Relaxed structures from a DFT study of Os on W's site in free-standing monolayer 2H-WSe2

They can include metastable forms and reference structures, such as a clean host or a free molecule. Learned potentials proposed many of the starting structures, and made any amorphous part.

A slab (OsSe72W35, charge +1, net moment 1 μB), relaxed in HSE06:
108
Lattice="19.7233 0 0 -9.8616 17.0809 0 0 0 19" pbc="T T F"
Se 3.274 1.899 7.84
Se 6.566 1.897 7.84
Se 9.862 1.897 7.836
Se 13.158 1.897 7.84
Se 16.45 1.899 7.84
Se 0 1.973 7.812
Se 4.929 4.745 7.835
Se 8.217 4.739 7.838
Se 11.507 4.739 7.838
Se 14.795 4.745 7.835
Se -1.646 4.776 7.837
Se 1.646 4.777 7.837
Se -3.289 7.602 7.837
Se 0 7.612 7.835
Se 3.289 7.602 7.838
Se 6.573 7.584 7.837
Se 9.862 7.58 7.837
Se 13.151 7.584 7.837
Se -4.933 10.437 7.838
Se -1.645 10.449 7.838
Se 1.645 10.449 7.838
Se 4.933 10.437 7.838
Se 8.213 10.419 7.838
Se 11.51 10.419 7.838
Se 9.862 13.24 7.829
Se -6.566 13.274 7.819
Se -3.291 13.29 7.842
Se 0 13.293 7.837
Se 3.291 13.29 7.842
Se 6.566 13.274 7.818
Se -4.95 16.131 7.834
Se -1.65 16.137 7.84
Se 1.65 16.137 7.84
Se 4.95 16.13 7.833
Se -8.29 16.133 7.906
Se 8.29 16.133 7.906
W 3.278 -0.001 9.5
W 6.557 -0.002 9.5
W 9.862 0.004 9.5
W 16.445 -0.001 9.5
Os 0 0.194 9.5
W 8.216 2.842 9.5
W 11.507 2.842 9.5
W -1.623 2.877 9.5
W 1.623 2.877 9.5
W 4.919 2.851 9.5
W 14.805 2.851 9.5
W -3.293 5.704 9.5
W 0 5.72 9.5
W 3.293 5.704 9.5
W 6.571 5.687 9.5
W 9.862 5.686 9.5
W 13.152 5.687 9.5
W 4.934 8.541 9.501
W 8.216 8.526 9.5
W 11.507 8.526 9.5
W 14.79 8.541 9.5
W -1.644 8.551 9.5
W 1.644 8.551 9.501
W -6.574 11.387 9.5
W -3.292 11.39 9.5
W 0 11.397 9.5
W 3.292 11.39 9.5
W 6.575 11.387 9.5
W 9.862 11.359 9.5
W -4.946 14.236 9.5
W -1.645 14.24 9.5
W 1.645 14.24 9.5
W 4.947 14.236 9.5
W 8.217 14.15 9.5
W 11.506 14.151 9.5
W 3.305 17.079 9.5
Se -8.29 16.133 11.094
Se 8.29 16.133 11.094
Se 3.273 1.899 11.16
Se 6.566 1.897 11.16
Se 9.862 1.897 11.164
Se 13.158 1.897 11.16
Se 16.45 1.899 11.16
Se 0 1.972 11.188
Se 4.929 4.745 11.165
Se 8.217 4.739 11.163
Se 11.507 4.738 11.163
Se 14.795 4.745 11.165
Se -1.646 4.776 11.163
Se 1.646 4.776 11.164
Se -3.289 7.602 11.163
Se 0 7.612 11.166
Se 3.289 7.602 11.163
Se 6.573 7.583 11.164
Se 9.862 7.58 11.164
Se 13.151 7.583 11.164
Se -4.933 10.437 11.163
Se -1.645 10.449 11.163
Se 1.645 10.449 11.163
Se 4.933 10.437 11.163
Se 8.213 10.419 11.163
Se 11.51 10.419 11.163
Se 9.862 13.241 11.171
Se -6.566 13.274 11.182
Se -3.292 13.29 11.159
Se 0 13.293 11.164
Se 3.292 13.29 11.159
Se 6.566 13.274 11.182
Se -4.95 16.131 11.167
Se -1.65 16.137 11.16
Se 1.65 16.137 11.16
Se 4.95 16.13 11.167

A slab (OsSe72W35, charge +1, net moment 1 μB), relaxed in HSE06:
108
Lattice="19.7233 0 0 -9.8616 17.0809 0 0 0 19" pbc="T T F"
Se 3.28 1.886 7.841
Se 6.572 1.896 7.838
Se 9.851 1.901 7.84
Se 13.126 1.904 7.841
Se 16.394 1.922 7.83
Se 1.631 4.73 7.835
Se 4.924 4.739 7.843
Se 8.21 4.747 7.841
Se -1.651 4.759 7.82
Se 11.493 4.751 7.841
Se 14.776 4.761 7.84
Se -3.291 7.592 7.841
Se 0 7.587 7.845
Se 3.286 7.585 7.843
Se 6.571 7.593 7.84
Se 9.855 7.596 7.841
Se 13.141 7.598 7.84
Se -4.924 10.433 7.84
Se -1.637 10.433 7.841
Se 1.648 10.435 7.84
Se 4.936 10.442 7.843
Se 8.22 10.446 7.842
Se 11.505 10.441 7.837
Se -6.549 13.268 7.838
Se -3.271 13.276 7.838
Se 0.008 13.282 7.841
Se 3.291 13.287 7.844
Se 6.58 13.303 7.835
Se 9.868 13.297 7.841
Se -8.156 16.096 7.813
Se -4.904 16.119 7.838
Se -1.636 16.129 7.84
Se 1.641 16.135 7.841
Se 4.914 16.131 7.82
Se -0.038 1.837 7.906
Se 8.251 16.195 7.905
W 6.584 0.001 9.503
W 9.861 0.003 9.504
W 13.146 0.001 9.503
W 16.361 0.042 9.501
W 1.635 2.84 9.501
W 4.926 2.835 9.502
W 8.209 2.848 9.504
W 11.489 2.853 9.504
W 14.765 2.863 9.502
W 18.005 2.89 9.501
W -3.29 5.695 9.503
W -0.008 5.68 9.502
W 3.275 5.68 9.503
W 6.567 5.695 9.504
W 9.852 5.699 9.504
W 13.135 5.704 9.504
W -1.645 8.537 9.504
W 1.646 8.537 9.503
W 4.932 8.54 9.503
W 8.213 8.546 9.503
W 11.499 8.548 9.503
W 14.789 8.539 9.504
W -6.57 11.378 9.502
W -3.28 11.382 9.504
W 0.006 11.384 9.504
W 3.291 11.387 9.503
W 6.58 11.404 9.502
W 9.869 11.397 9.502
W -8.184 14.237 9.5
W -4.91 14.222 9.502
W -1.636 14.23 9.504
W 1.646 14.238 9.504
W 4.939 14.248 9.502
W 8.22 14.244 9.5
Os -9.699 16.986 9.499
W -6.56 17.049 9.501
Se -0.038 1.836 11.095
Se 8.253 16.195 11.094
Se 3.279 1.886 11.161
Se 6.57 1.896 11.168
Se 9.851 1.901 11.167
Se 13.128 1.904 11.165
Se 16.396 1.921 11.172
Se 1.631 4.729 11.168
Se 4.923 4.738 11.163
Se 8.21 4.747 11.166
Se -1.651 4.757 11.183
Se 11.493 4.751 11.167
Se 14.776 4.76 11.165
Se -3.291 7.591 11.166
Se 0 7.586 11.162
Se 3.286 7.584 11.163
Se 6.571 7.593 11.167
Se 9.855 7.597 11.166
Se 13.141 7.599 11.167
Se -4.925 10.433 11.166
Se -1.637 10.433 11.166
Se 1.649 10.435 11.167
Se 4.937 10.443 11.163
Se 8.22 10.448 11.162
Se 11.504 10.442 11.167
Se -6.551 13.269 11.165
Se -3.272 13.276 11.169
Se 0.008 13.282 11.166
Se 3.293 13.288 11.161
Se 6.582 13.304 11.168
Se 9.867 13.298 11.161
Se -8.158 16.096 11.187
Se -4.905 16.119 11.165
Se -1.637 16.129 11.167
Se 1.642 16.135 11.166
Se 4.916 16.131 11.183

A slab (OsSe72W35), relaxed in HSE06:
108
Lattice="19.7233 0 0 -9.8616 17.0809 0 0 0 19" pbc="T T F"
Se 3.261 1.899 7.844
Se 6.559 1.894 7.844
Se 9.865 1.892 7.839
Se 13.171 1.894 7.845
Se 16.468 1.899 7.845
Se 0.003 2.04 7.771
Se 4.926 4.744 7.835
Se 8.217 4.732 7.841
Se 11.512 4.731 7.841
Se 14.803 4.744 7.835
Se -1.645 4.799 7.839
Se 1.651 4.799 7.838
Se -3.285 7.613 7.837
Se 0.003 7.629 7.833
Se 3.291 7.613 7.837
Se 6.571 7.577 7.839
Se 9.864 7.569 7.838
Se 13.158 7.576 7.839
Se -4.931 10.44 7.837
Se 4.937 10.44 7.839
Se 8.208 10.4 7.842
Se 11.52 10.399 7.842
Se -1.643 10.459 7.839
Se 1.649 10.46 7.84
Se 9.864 13.183 7.815
Se -6.578 13.272 7.815
Se -3.299 13.296 7.847
Se 0.003 13.3 7.839
Se 3.306 13.297 7.848
Se 6.584 13.272 7.817
Se -4.971 16.133 7.835
Se -1.654 16.138 7.843
Se 1.66 16.138 7.844
Se 4.977 16.133 7.837
Se -8.349 16.127 7.944
Se 8.355 16.128 7.946
W 9.864 0.002 9.502
Os 0.003 0.339 9.5
W 8.216 2.836 9.501
W 11.513 2.836 9.502
W -1.604 2.9 9.5
W 1.61 2.9 9.5
W 4.91 2.853 9.5
W 14.819 2.853 9.501
W -3.293 5.718 9.5
W 0.003 5.742 9.5
W 3.299 5.718 9.5
W 6.569 5.68 9.501
W 9.865 5.677 9.502
W 13.16 5.68 9.501
W -4.929 8.544 9.501
W 4.935 8.544 9.502
W 8.217 8.508 9.502
W 11.512 8.508 9.502
W -1.641 8.563 9.5
W 1.647 8.563 9.501
W 9.865 11.328 9.502
W -6.567 11.386 9.501
W -3.293 11.393 9.501
W 0.003 11.406 9.501
W 3.299 11.393 9.502
W 6.573 11.386 9.503
W 8.26 14.091 9.502
W 11.47 14.09 9.501
W -4.961 14.24 9.501
W -1.645 14.242 9.501
W 1.651 14.242 9.502
W 4.967 14.24 9.503
W -6.603 17.078 9.5
W -3.316 17.076 9.501
W 3.321 17.076 9.502
W 6.609 17.078 9.502
Se -8.349 16.128 11.057
Se 8.356 16.129 11.057
Se 3.26 1.9 11.156
Se 6.558 1.894 11.157
Se 9.864 1.893 11.164
Se 13.171 1.895 11.158
Se 16.469 1.9 11.157
Se 0.003 2.04 11.229
Se 4.925 4.744 11.166
Se 8.216 4.731 11.162
Se 11.513 4.732 11.162
Se 14.804 4.744 11.166
Se -1.645 4.799 11.161
Se 1.651 4.799 11.161
Se -3.285 7.612 11.164
Se 0.003 7.628 11.167
Se 3.291 7.612 11.164
Se 6.57 7.576 11.164
Se 9.865 7.568 11.165
Se 13.159 7.576 11.163
Se -4.931 10.439 11.165
Se 4.936 10.439 11.166
Se 8.209 10.399 11.162
Se 11.521 10.399 11.162
Se -1.643 10.459 11.163
Se 1.649 10.459 11.163
Se 9.865 13.183 11.189
Se -6.578 13.273 11.187
Se -3.3 13.296 11.155
Se 0.002 13.3 11.164
Se 3.305 13.296 11.157
Se 6.584 13.273 11.188
Se -4.972 16.133 11.166
Se -1.655 16.138 11.159
Se 1.66 16.138 11.16
Se 4.977 16.133 11.168

A slab (OsSe72W35), relaxed in HSE06:
108
Lattice="19.7233 0 0 -9.8616 17.0809 0 0 0 19" pbc="T T F"
Se 3.258 1.897 7.847
Se 6.555 1.892 7.846
Se 9.86 1.891 7.837
Se 13.167 1.893 7.84
Se 16.467 1.898 7.841
Se 0.002 2.038 7.771
Se 4.923 4.742 7.836
Se 8.213 4.73 7.84
Se 11.509 4.73 7.838
Se 14.801 4.743 7.832
Se -1.647 4.797 7.837
Se 1.649 4.797 7.839
Se -3.288 7.612 7.836
Se 0 7.627 7.833
Se 3.288 7.61 7.837
Se 6.568 7.574 7.838
Se 9.862 7.567 7.836
Se 13.156 7.575 7.837
Se -4.934 10.439 7.838
Se 4.934 10.437 7.835
Se 8.206 10.397 7.839
Se 11.519 10.398 7.84
Se -1.647 10.458 7.838
Se 1.645 10.457 7.837
Se 9.864 13.181 7.813
Se -6.58 13.271 7.816
Se -3.303 13.295 7.848
Se -0.002 13.299 7.837
Se 3.302 13.295 7.843
Se 6.582 13.27 7.811
Se -4.974 16.132 7.838
Se -1.659 16.137 7.844
Se 1.656 16.137 7.84
Se 4.974 16.131 7.83
Se -8.35 16.125 7.946
Se 8.354 16.126 7.943
W 9.862 0 9.5
Os 0.001 0.336 9.5
W 8.213 2.835 9.501
W 11.51 2.834 9.498
W -1.608 2.899 9.498
W 1.608 2.899 9.502
W 4.908 2.851 9.503
W 14.816 2.851 9.496
W -3.296 5.716 9.498
W 0 5.74 9.5
W 3.296 5.717 9.501
W 6.566 5.679 9.501
W 9.862 5.675 9.5
W 13.157 5.679 9.498
W -4.932 8.542 9.5
W 4.932 8.543 9.499
W 8.214 8.507 9.5
W 11.51 8.507 9.5
W -1.644 8.561 9.5
W 1.644 8.561 9.5
W 9.862 11.327 9.5
W -6.569 11.384 9.502
W -3.296 11.391 9.501
W 0 11.404 9.5
W 3.295 11.391 9.498
W 6.569 11.384 9.498
W 8.256 14.088 9.498
W 11.467 14.088 9.502
W -4.964 14.239 9.504
W -1.648 14.24 9.501
W 1.648 14.241 9.498
W 4.964 14.239 9.496
W -6.606 17.077 9.504
W -3.318 17.074 9.503
W 3.319 17.074 9.496
W 6.606 17.077 9.496
Se -8.354 16.125 11.058
Se 8.351 16.126 11.053
Se 3.257 1.899 11.159
Se 6.557 1.893 11.159
Se 9.863 1.891 11.162
Se 13.169 1.892 11.153
Se 16.465 1.897 11.153
Se -0.001 2.038 11.229
Se 4.923 4.744 11.167
Se 8.215 4.731 11.161
Se 11.51 4.729 11.159
Se 14.801 4.741 11.163
Se -1.649 4.797 11.16
Se 1.648 4.798 11.163
Se -3.288 7.61 11.163
Se 0 7.627 11.167
Se 3.288 7.612 11.164
Se 6.568 7.576 11.162
Se 9.862 7.567 11.163
Se 13.156 7.574 11.161
Se -4.934 10.437 11.165
Se 4.933 10.439 11.162
Se 8.205 10.398 11.159
Se 11.517 10.397 11.161
Se -1.645 10.457 11.162
Se 1.647 10.458 11.161
Se 9.86 13.181 11.187
Se -6.581 13.27 11.189
Se -3.302 13.294 11.156
Se 0.001 13.299 11.162
Se 3.303 13.295 11.151
Se 6.58 13.271 11.183
Se -4.974 16.132 11.169
Se -1.656 16.137 11.159
Se 1.659 16.137 11.156
Se 4.974 16.131 11.162

A slab (OsSe72W35, charge -1, net moment 1 μB), relaxed in HSE06:
108
Lattice="19.7233 0 0 -9.8616 17.0809 0 0 0 19" pbc="T T F"
Se 3.275 1.898 7.843
Se 6.563 1.892 7.846
Se 9.862 1.889 7.838
Se 13.165 1.883 7.847
Se 0.017 2.049 7.764
Se 4.929 4.747 7.836
Se 8.218 4.734 7.841
Se 11.512 4.729 7.842
Se 14.802 4.733 7.837
Se -1.644 4.791 7.839
Se 1.655 4.798 7.841
Se -3.289 7.604 7.839
Se 0 7.623 7.833
Se 3.291 7.614 7.837
Se 6.571 7.582 7.839
Se 9.863 7.574 7.838
Se 13.154 7.576 7.839
Se -4.934 10.434 7.837
Se 4.932 10.444 7.837
Se 8.203 10.412 7.842
Se 11.513 10.409 7.842
Se -1.649 10.451 7.838
Se 1.639 10.451 7.837
Se 9.855 13.209 7.819
Se -6.573 13.268 7.812
Se -3.302 13.289 7.846
Se -0.008 13.29 7.836
Se 3.288 13.285 7.848
Se 6.576 13.287 7.819
Se -4.961 16.129 7.833
Se -1.659 16.13 7.84
Se 1.638 16.128 7.842
Se 4.913 16.102 7.791
Se 16.477 1.884 7.863
Se -8.315 16.113 7.929
Se 8.352 16.189 7.984
Os 0.109 0.346 9.5
W 8.218 2.837 9.5
W 11.509 2.831 9.5
W 14.812 2.844 9.5
W -1.582 2.903 9.5
W 1.634 2.901 9.5
W 4.918 2.854 9.5
W -3.293 5.71 9.5
W -0.001 5.739 9.5
W 3.302 5.722 9.5
W 6.571 5.685 9.5
W 9.864 5.68 9.5
W 13.159 5.679 9.5
W -4.932 8.54 9.5
W 4.933 8.549 9.5
W 8.215 8.517 9.5
W 11.509 8.514 9.5
W -1.644 8.557 9.5
W 1.642 8.559 9.5
W 9.857 11.345 9.5
W -6.567 11.387 9.5
W -3.296 11.385 9.5
W -0.005 11.397 9.5
W 3.285 11.384 9.5
W 6.564 11.396 9.5
W 8.245 14.118 9.5
W 11.485 14.087 9.5
W -4.958 14.235 9.5
W -1.65 14.235 9.5
W 1.633 14.232 9.5
W 4.94 14.242 9.5
W 6.474 17.03 9.5
W -6.584 17.074 9.5
W -3.31 17.069 9.5
W -0.011 17.077 9.5
W 3.3 17.052 9.5
Se 8.353 16.189 11.016
Se 16.477 1.884 11.137
Se -8.315 16.113 11.071
Se 3.275 1.898 11.156
Se 6.563 1.892 11.154
Se 9.862 1.889 11.162
Se 13.165 1.883 11.153
Se 0.017 2.049 11.236
Se 4.929 4.747 11.164
Se 8.217 4.734 11.159
Se 11.511 4.729 11.158
Se 14.802 4.733 11.164
Se -1.644 4.791 11.162
Se 1.656 4.798 11.159
Se -3.289 7.605 11.162
Se 0 7.623 11.167
Se 3.291 7.614 11.162
Se 6.571 7.582 11.161
Se 9.862 7.574 11.162
Se 13.154 7.576 11.161
Se -4.934 10.434 11.163
Se 4.932 10.444 11.163
Se 8.203 10.412 11.158
Se 11.513 10.409 11.157
Se -1.649 10.451 11.162
Se 1.64 10.451 11.163
Se 9.855 13.209 11.181
Se -6.573 13.268 11.189
Se -3.302 13.289 11.154
Se -0.008 13.29 11.164
Se 3.288 13.284 11.153
Se 6.576 13.287 11.181
Se -4.962 16.129 11.167
Se -1.659 16.13 11.161
Se 1.638 16.128 11.158
Se 4.913 16.102 11.209

A slab (OsSe72W35, charge +2), relaxed in rev-vdW-DF2:
108
Lattice="19.8263 0 0 -9.9132 17.1701 0 0 0 19" pbc="T T F"
Se 0.001 1.898 7.844
Se 3.308 1.909 7.816
Se 6.611 1.91 7.816
Se 9.913 1.911 7.815
Se 13.215 1.912 7.815
Se 16.52 1.91 7.815
Se -1.651 4.776 7.813
Se 1.651 4.776 7.813
Se 4.96 4.77 7.816
Se 8.262 4.77 7.817
Se 11.563 4.77 7.816
Se 14.865 4.77 7.816
Se -3.308 7.629 7.819
Se 0 7.633 7.818
Se 3.307 7.629 7.819
Se 6.611 7.629 7.815
Se 9.912 7.629 7.816
Se 13.214 7.63 7.815
Se -4.96 10.491 7.818
Se -1.653 10.492 7.818
Se 1.654 10.492 7.818
Se 4.96 10.491 7.818
Se 8.262 10.489 7.815
Se 11.563 10.489 7.816
Se -6.602 13.351 7.812
Se -3.301 13.353 7.817
Se 0.001 13.355 7.817
Se 3.304 13.354 7.817
Se 6.604 13.353 7.811
Se 9.913 13.351 7.814
Se -8.267 16.221 7.843
Se -4.949 16.21 7.812
Se -1.651 16.219 7.818
Se 1.654 16.22 7.818
Se 4.953 16.214 7.811
Se 8.273 16.224 7.844
Os 0.004 0 9.499
W 6.606 0.004 9.5
W 9.914 0.007 9.5
W 13.224 0.006 9.499
W 16.513 0.001 9.499
W -1.656 2.87 9.5
W 1.658 2.871 9.501
W 4.958 2.862 9.501
W 8.262 2.863 9.5
W 11.564 2.863 9.5
W 14.868 2.862 9.5
W -0.001 5.722 9.501
W 3.306 5.716 9.501
W 6.61 5.723 9.501
W 9.912 5.723 9.5
W 13.215 5.723 9.5
W 16.519 5.716 9.5
W -1.654 8.583 9.501
W 1.654 8.583 9.501
W 4.962 8.582 9.501
W 8.262 8.583 9.5
W 11.563 8.583 9.5
W 14.863 8.582 9.5
W -3.307 11.445 9.5
W 0.001 11.447 9.5
W 3.308 11.447 9.5
W 6.616 11.449 9.5
W 9.912 11.446 9.499
W 13.21 11.447 9.5
W -8.254 14.299 9.499
W -4.957 14.308 9.5
W -1.651 14.31 9.5
W 1.654 14.311 9.499
W 4.96 14.311 9.499
W 8.257 14.3 9.499
W -6.595 17.168 9.5
Se 0.001 1.896 11.156
Se 3.308 1.909 11.185
Se 6.612 1.91 11.185
Se 9.913 1.911 11.185
Se 13.215 1.911 11.185
Se 16.519 1.909 11.185
Se -1.652 4.776 11.188
Se 1.65 4.776 11.189
Se 4.96 4.77 11.185
Se 8.262 4.77 11.184
Se 11.563 4.77 11.184
Se 14.865 4.77 11.185
Se -3.308 7.629 11.182
Se 0 7.633 11.184
Se 3.307 7.63 11.182
Se 6.611 7.629 11.186
Se 9.913 7.629 11.184
Se 13.214 7.63 11.185
Se -4.96 10.491 11.182
Se -1.653 10.492 11.183
Se 1.654 10.493 11.183
Se 4.96 10.492 11.182
Se 8.262 10.489 11.184
Se 11.563 10.489 11.184
Se -6.602 13.351 11.187
Se -3.301 13.353 11.183
Se 0.002 13.356 11.183
Se 3.305 13.355 11.182
Se 6.604 13.354 11.187
Se 9.913 13.351 11.185
Se -8.267 16.22 11.156
Se -4.949 16.21 11.189
Se -1.651 16.219 11.182
Se 1.654 16.22 11.181
Se 4.953 16.214 11.187
Se 8.273 16.223 11.154

A slab (OsSe72W35, charge +1, net moment 1 μB), relaxed in rev-vdW-DF2:
108
Lattice="19.8263 0 0 -9.9132 17.1701 0 0 0 19" pbc="T T F"
Se 3.293 1.91 7.819
Se 6.602 1.908 7.82
Se 9.913 1.908 7.816
Se 13.225 1.908 7.82
Se 16.533 1.91 7.819
Se 0 1.974 7.79
Se -1.655 4.796 7.817
Se 1.655 4.796 7.817
Se 4.955 4.77 7.815
Se 8.26 4.765 7.818
Se 11.566 4.765 7.818
Se 14.871 4.77 7.815
Se -3.306 7.64 7.817
Se 0 7.648 7.815
Se 3.306 7.64 7.817
Se 6.607 7.624 7.816
Se 9.913 7.622 7.817
Se 13.219 7.624 7.816
Se -4.96 10.493 7.818
Se -1.654 10.501 7.818
Se 1.654 10.502 7.818
Se 4.96 10.493 7.819
Se 8.257 10.475 7.818
Se 11.569 10.475 7.818
Se -6.601 13.346 7.797
Se 6.601 13.346 7.797
Se 9.913 13.312 7.806
Se -3.309 13.359 7.822
Se 0 13.362 7.817
Se 3.309 13.359 7.822
Se -4.975 16.215 7.814
Se -1.659 16.222 7.82
Se 1.659 16.222 7.82
Se 4.975 16.215 7.814
Se -8.325 16.213 7.882
Se 8.325 16.213 7.882
W 3.298 0.002 9.5
W 6.592 0 9.5
W 9.913 0.005 9.5
W 13.234 0 9.5
W 16.528 0.002 9.5
Os 0 0.183 9.5
W -1.634 2.886 9.5
W 1.634 2.886 9.5
W 4.946 2.866 9.5
W 8.26 2.859 9.5
W 11.567 2.859 9.5
W 14.88 2.866 9.5
W -3.311 5.732 9.5
W 0 5.744 9.5
W 3.311 5.732 9.5
W 6.606 5.718 9.5
W 9.913 5.717 9.5
W 13.22 5.718 9.5
W -1.653 8.594 9.5
W 1.653 8.594 9.5
W 4.96 8.584 9.5
W 8.259 8.572 9.5
W 11.567 8.572 9.5
W 14.867 8.584 9.5
W -3.309 11.449 9.5
W 3.309 11.449 9.5
W 9.913 11.421 9.5
W -6.611 11.451 9.5
W 0 11.455 9.5
W 6.611 11.451 9.5
W 8.262 14.222 9.5
W 11.564 14.222 9.5
W -4.973 14.31 9.5
W -1.653 14.314 9.5
W 1.653 14.314 9.5
W 4.973 14.31 9.5
Se -8.324 16.213 11.118
Se 8.325 16.213 11.118
Se 3.293 1.91 11.18
Se 6.602 1.908 11.179
Se 9.913 1.908 11.183
Se 13.225 1.908 11.18
Se 16.533 1.91 11.181
Se 0 1.974 11.21
Se -1.655 4.796 11.183
Se 1.655 4.796 11.183
Se 4.955 4.77 11.185
Se 8.26 4.765 11.182
Se 11.566 4.765 11.182
Se 14.871 4.77 11.185
Se -3.306 7.64 11.182
Se 0 7.648 11.184
Se 3.306 7.64 11.182
Se 6.607 7.624 11.183
Se 9.913 7.622 11.183
Se 13.219 7.624 11.183
Se -4.96 10.493 11.181
Se -1.654 10.501 11.182
Se 1.654 10.501 11.182
Se 4.96 10.493 11.181
Se 8.257 10.475 11.182
Se 11.569 10.475 11.182
Se -6.601 13.346 11.203
Se 6.601 13.346 11.203
Se 9.913 13.311 11.194
Se -3.309 13.359 11.178
Se 0 13.362 11.183
Se 3.309 13.359 11.178
Se -4.974 16.215 11.186
Se -1.659 16.222 11.18
Se 1.659 16.222 11.18
Se 4.975 16.215 11.186

A slab (OsSe72W35), relaxed in rev-vdW-DF2:
108
Lattice="19.8263 0 0 -9.9132 17.1701 0 0 0 19" pbc="T T F"
Se 0 2.036 7.737
Se 3.275 1.908 7.824
Se 6.589 1.903 7.824
Se 9.913 1.902 7.816
Se 13.236 1.904 7.822
Se 16.552 1.908 7.822
Se -1.655 4.813 7.818
Se 1.656 4.812 7.819
Se 4.949 4.767 7.813
Se 8.257 4.757 7.818
Se 11.569 4.757 7.817
Se 14.878 4.768 7.811
Se -3.305 7.648 7.814
Se 3.305 7.648 7.814
Se 6.602 7.617 7.816
Se 9.913 7.611 7.815
Se 13.224 7.617 7.816
Se 0 7.661 7.811
Se -4.962 10.494 7.817
Se -1.655 10.51 7.816
Se 1.654 10.51 7.816
Se 4.962 10.494 7.816
Se 8.251 10.457 7.818
Se 11.576 10.458 7.819
Se -6.613 13.344 7.789
Se 6.613 13.343 7.788
Se 9.914 13.26 7.794
Se -3.319 13.364 7.826
Se 0 13.368 7.816
Se 3.319 13.364 7.825
Se -5 16.216 7.817
Se -1.667 16.222 7.822
Se 1.666 16.222 7.821
Se 5 16.216 7.815
Se -8.385 16.206 7.922
Se 8.385 16.206 7.92
W 3.274 0 9.502
W 9.913 0.001 9.499
W 16.552 0 9.499
Os 0 0.333 9.501
W -1.608 2.9 9.499
W 1.608 2.9 9.5
W 4.932 2.868 9.5
W 8.256 2.851 9.499
W 11.57 2.851 9.498
W 14.894 2.868 9.498
W -3.313 5.743 9.497
W 3.313 5.743 9.498
W 6.601 5.71 9.498
W 9.913 5.708 9.497
W 13.226 5.71 9.497
W 0 5.764 9.498
W -4.957 8.586 9.497
W -1.652 8.602 9.497
W 1.652 8.602 9.497
W 4.957 8.586 9.498
W 8.257 8.555 9.498
W 11.569 8.555 9.498
W -3.312 11.45 9.499
W 3.312 11.45 9.498
W 9.913 11.393 9.5
W -6.607 11.451 9.5
W 0 11.462 9.498
W 6.607 11.451 9.499
W 8.289 14.162 9.5
W 11.537 14.162 9.501
W -4.991 14.311 9.501
W -1.656 14.315 9.499
W 1.656 14.315 9.498
W 4.991 14.31 9.499
W -3.335 17.164 9.5
W 3.335 17.164 9.498
Se -8.385 16.206 11.082
Se 8.384 16.206 11.08
Se 3.275 1.91 11.178
Se 6.59 1.905 11.175
Se 9.914 1.902 11.18
Se 13.236 1.904 11.173
Se 16.551 1.91 11.176
Se -1.656 4.814 11.177
Se 1.655 4.814 11.178
Se 4.949 4.769 11.184
Se 8.257 4.757 11.178
Se 11.57 4.757 11.177
Se 14.878 4.768 11.183
Se -3.305 7.648 11.18
Se 3.304 7.648 11.181
Se 6.602 7.617 11.18
Se 9.913 7.61 11.181
Se 13.224 7.616 11.179
Se 0 7.662 11.184
Se -4.961 10.493 11.18
Se -1.654 10.509 11.179
Se 1.654 10.509 11.179
Se 4.961 10.493 11.18
Se 8.25 10.456 11.179
Se 11.576 10.456 11.179
Se -6.612 13.342 11.212
Se 6.612 13.343 11.211
Se 9.913 13.258 11.207
Se -3.318 13.363 11.173
Se 0 13.367 11.181
Se 3.318 13.363 11.172
Se -4.999 16.216 11.186
Se -1.665 16.221 11.177
Se 1.666 16.221 11.176
Se 4.999 16.216 11.183
Se -0.001 2.038 11.263
